Relaxed structures from a DFT study of the reaction O-H* + O-GaEt2* → (O)2GaEt* + C2H6 (later ligand exchange; following O-H* + GaEt3 → O-GaEt2* + C2H6; the grafted Ga is bonded to one O and one OH of the surface) on amorphous SiO2 with 4.1 OH per nm²

They can include metastable forms and reference structures, such as a clean host or a free molecule. Learned potentials proposed many of the starting structures, and made any amorphous part.

A slab (C2GaH15O60Si29), relaxed in r2SCAN+rVV10 with the first 34 atoms held:
107
Lattice="12.0481 0 0 -0.1842 12.0409 0 0 0 27.5" pbc="T T F"
H 6.495 8.504 6
H 1.397 2.37 6.221
H 5.891 4.253 6.189
H 11.44 11.547 6.236
O 0.269 11.59 6.618
O 0.771 2.226 6.933
O 8.161 3.645 7.092
H 10.634 4.226 7.212
Si 6.606 3.958 7.436
Si 6.571 8.685 7.449
Si 0.771 0.764 7.654
O 7.192 10.182 7.744
H 2.94 4.14 7.884
Si 9.444 3.98 8.027
O 5.941 2.668 8.148
O 7.549 7.546 8.092
O 5.076 8.57 8.086
O 2.237 0.405 8.21
O 6.488 5.182 8.481
O 9.145 0.083 8.704
O 11.695 0.874 8.784
O 9.067 5.368 8.81
O 3.884 10.753 8.875
O 9.703 2.679 8.951
Si 7.654 6.183 8.968
Si 7.948 10.878 9
Si 3.326 0.06 9.346
Si 10.2 1.178 9.301
Si 4.285 9.267 9.312
O 8.806 9.659 9.647
O 2.968 8.441 9.835
O 6.863 11.426 10.101
O 5.329 9.28 10.562
O 2.308 11.819 10.685
Si 3.01 4.291 9.331
O 3.002 5.888 9.456
O 4.472 1.165 9.661
Si 5.366 2.517 9.674
O 4.384 3.75 9.988
O 1.808 3.578 10.157
O 7.315 6.419 10.534
Si 2.848 7.017 10.57
O 6.516 2.626 10.835
O 10.334 1.086 10.903
Si 9.21 9.473 11.21
O 1.409 6.779 11.28
O 10.702 9.978 11.496
O 11.728 3.257 11.554
O 4.14 7.018 11.566
Si 1.296 3.298 11.673
O 9 7.962 11.7
Si 7.107 11.479 11.703
O 9.035 3.171 11.782
Si 10.445 2.351 11.919
Si 4.956 8.397 11.904
Si 7.601 2.436 12.033
Si 7.654 7.093 11.956
Si 2.014 0.269 12.147
O 7.931 0.858 12.076
O 8.202 10.373 12.099
O 1.949 1.904 12.226
O 0.341 11.764 12.381
O 6.404 8.006 12.484
O 1.694 4.561 12.642
Si 1.175 6.11 12.748
O 5.857 11.267 12.705
O 3.95 9.238 12.841
Si 11.442 10.545 12.815
O 7.937 6.075 13.17
O 11.716 6.145 13.345
O 2.772 11.609 13.273
O 10.706 1.806 13.406
O 0.243 9.288 13.368
O 7.159 2.766 13.566
O 1.981 7.155 13.713
O 10.376 11.188 13.879
Si 3.365 10.254 13.958
Si 1.179 8.423 14.379
Si 5.956 11.242 14.353
Si 10.337 0.656 14.479
H 8.047 10.44 14.52
Si 8.26 6.539 14.716
O 9.726 7.243 14.709
H 4.711 6.081 14.794
Si 11.192 6.581 14.849
O 7.158 10.26 14.849
O 6.239 0.702 14.894
O 8.787 0.915 14.859
Si 7.42 1.802 14.893
O 2.289 9.474 14.892
O 4.586 10.639 14.93
H 4.043 4.455 14.974
H 7.078 8.457 15.108
O 7.132 7.511 15.328
O 0.174 7.715 15.435
C 4.254 5.387 15.501
O 8.319 5.216 15.632
O 11.314 0.742 15.761
O 11.159 5.296 15.83
H 3.295 5.816 15.801
H 10.259 4.973 15.989
H 11.389 1.577 16.226
O 7.323 2.685 16.212
Ga 6.837 4.403 16.243
C 5.139 5.172 16.736
H 5.347 6.121 17.231
H 4.663 4.502 17.454
